Relaxed point defects in LaIr2Ge2 (I4/mmm)

Each is one defect in a periodic cell, named by the atoms that it adds and removes. Nearby atoms may have rearranged, and its site needn't be the most stable one. Unless it was free, the lattice is the bulk crystal's, which may come from another functional.

One La vacancy (Ge20Ir20La9), relaxed in r2SCAN:
49
Lattice="-4.1969 -8.3937 0 -8.3937 4.1969 0 0 8.3937 -10.6329" pbc="T T T"
La -4.19 8.418 -10.631
Ge -10.534 2.137 -9.288
Ge -6.254 2.059 -9.29
Ge -10.529 6.257 -9.293
Ge -6.295 6.296 -9.294
Ge -2.059 6.336 -9.293
Ir -8.393 2.1 -8
Ir -6.297 4.189 -7.996
Ir -2.099 4.198 -7.999
Ir -8.402 6.297 -7.996
Ir -4.188 6.296 -7.996
Ir -6.294 8.401 -7.994
Ir -4.199 -2.096 -7.939
Ir -6.287 -0.002 -7.943
Ir -4.194 2.093 -7.945
Ir -10.497 4.198 -7.945
Ge -8.394 0.004 -6.693
Ge -4.196 -0.002 -6.652
Ge -8.389 4.195 -6.69
Ge -4.195 4.203 -6.694
Ge -8.398 8.386 -6.69
La -6.303 -2.107 -5.288
La -10.49 2.083 -5.321
La -6.295 2.098 -5.316
La -2.1 2.114 -5.312
La -6.287 6.304 -5.345
Ge -8.395 4.198 -3.981
Ge -4.192 -4.19 -3.943
Ge -8.395 -0.006 -3.939
Ge -4.201 0.002 -3.943
Ge -4.197 4.192 -3.939
Ir -2.094 -0.001 -2.688
Ir -8.397 2.104 -2.688
Ir -6.303 4.198 -2.689
Ir -8.392 6.293 -2.694
Ir -6.297 -4.204 -2.638
Ir -8.403 -2.099 -2.637
Ir -4.188 -2.1 -2.637
Ir -10.492 -0.001 -2.634
Ir -6.293 0.008 -2.637
Ir -4.198 2.097 -2.633
Ge -10.532 -2.139 -1.34
Ge -6.296 -2.099 -1.339
Ge -2.062 -2.06 -1.34
Ge -6.337 2.138 -1.343
Ge -2.057 2.06 -1.345
La -8.4 -4.221 -0.002
La -4.171 -4.201 0.001
La -8.42 0.004 -0.001

One Ir vacancy (Ge20Ir19La10), relaxed in r2SCAN:
49
Lattice="-4.1969 -8.3937 0 -8.3937 4.1969 0 0 8.3937 -10.6329" pbc="T T T"
La -4.189 0.02 -10.627
La -8.398 4.198 -10.606
La -4.203 4.178 -10.628
La -8.413 8.378 -10.617
La -4.176 8.409 -10.614
Ge -10.472 2.087 -9.281
Ge -6.318 6.305 -9.278
Ge -2.096 6.295 -9.291
Ge -6.102 2.089 -9.092
Ge -10.682 6.304 -9.093
Ir -4.172 -2.05 -7.952
Ir -6.325 -0.051 -7.969
Ir -8.348 2.074 -7.995
Ir -10.442 4.166 -7.983
Ir -6.347 4.227 -7.98
Ir -2.068 4.247 -7.969
Ir -4.219 6.246 -7.957
Ir -8.441 6.319 -7.99
Ir -6.296 8.394 -7.976
Ge -4.187 0.191 -6.855
Ge -4.207 4.003 -6.858
Ge -8.405 -0.024 -6.672
Ge -8.395 4.195 -6.659
Ge -8.384 8.415 -6.67
La -6.298 -2.1 -5.348
La -10.508 2.115 -5.332
La -6.278 2.09 -5.326
La -2.118 2.108 -5.324
La -6.278 6.278 -5.335
Ge -4.198 -4.197 -3.96
Ge -8.398 0.003 -3.964
Ge -4.193 -0.003 -3.983
Ge -8.39 4.2 -3.966
Ge -4.197 4.201 -3.987
Ir -6.303 -4.197 -2.657
Ir -8.393 -2.093 -2.66
Ir -10.492 -0.003 -2.652
Ir -6.291 -0.002 -2.665
Ir -2.1 0.004 -2.66
Ir -8.39 2.102 -2.663
Ir -4.199 2.099 -2.669
Ir -0.003 2.098 -2.665
Ir -6.288 4.201 -2.656
Ir -4.196 -2.103 -2.644
Ge -6.297 -2.096 -1.352
Ge -2.094 -2.094 -1.352
Ge -6.296 2.096 -1.356
Ge -10.493 -2.102 -1.334
Ge -2.103 2.1 -1.338

One Ge vacancy (Ge19Ir20La10), relaxed in r2SCAN:
49
Lattice="-4.1969 -8.3937 0 -8.3937 4.1969 0 0 8.3937 -10.6329" pbc="T T T"
La -4.193 0.004 -10.616
La -8.427 4.204 -10.568
La -4.197 4.167 -10.569
La -8.393 8.418 -10.567
La -4.167 8.389 -10.564
Ge -10.489 2.097 -9.219
Ge -6.305 2.109 -9.223
Ge -10.491 6.301 -9.221
Ge -6.296 6.295 -9.249
Ge -2.097 6.288 -9.217
Ir -4.188 -2.02 -7.96
Ir -6.213 -0.003 -7.977
Ir -4.207 2.023 -7.969
Ir -10.567 4.206 -7.967
Ir -8.395 2.101 -7.946
Ir -6.335 4.203 -7.939
Ir -2.098 4.195 -7.944
Ir -8.391 6.332 -7.944
Ir -4.2 6.254 -7.947
Ir -6.255 8.388 -7.945
Ge -8.329 -0.011 -6.686
Ge -4.207 4.138 -6.678
Ge -8.455 4.207 -6.675
Ge -8.381 8.451 -6.681
La -6.233 -2.034 -5.352
La -10.558 2.163 -5.351
La -6.232 2.038 -5.346
La -2.162 2.031 -5.35
La -6.296 6.296 -5.307
Ge -4.209 -4.185 -3.953
Ge -8.379 0.01 -3.953
Ge -4.198 -0.002 -3.972
Ge -4.187 4.189 -3.953
Ge -8.407 4.188 -3.95
Ir -4.202 -6.291 -2.651
Ir -8.388 -2.099 -2.652
Ir -10.49 0.005 -2.657
Ir -6.295 4.194 -2.651
Ir -6.298 -4.195 -2.637
Ir -4.198 -2.098 -2.617
Ir -6.293 -0.004 -2.615
Ir -2.102 -0.001 -2.616
Ir -8.393 2.097 -2.636
Ir -4.199 2.097 -2.626
Ge -10.488 -2.092 -1.357
Ge -6.299 -2.102 -1.327
Ge -2.101 -2.107 -1.332
Ge -6.292 2.096 -1.333
Ge -2.103 2.104 -1.333
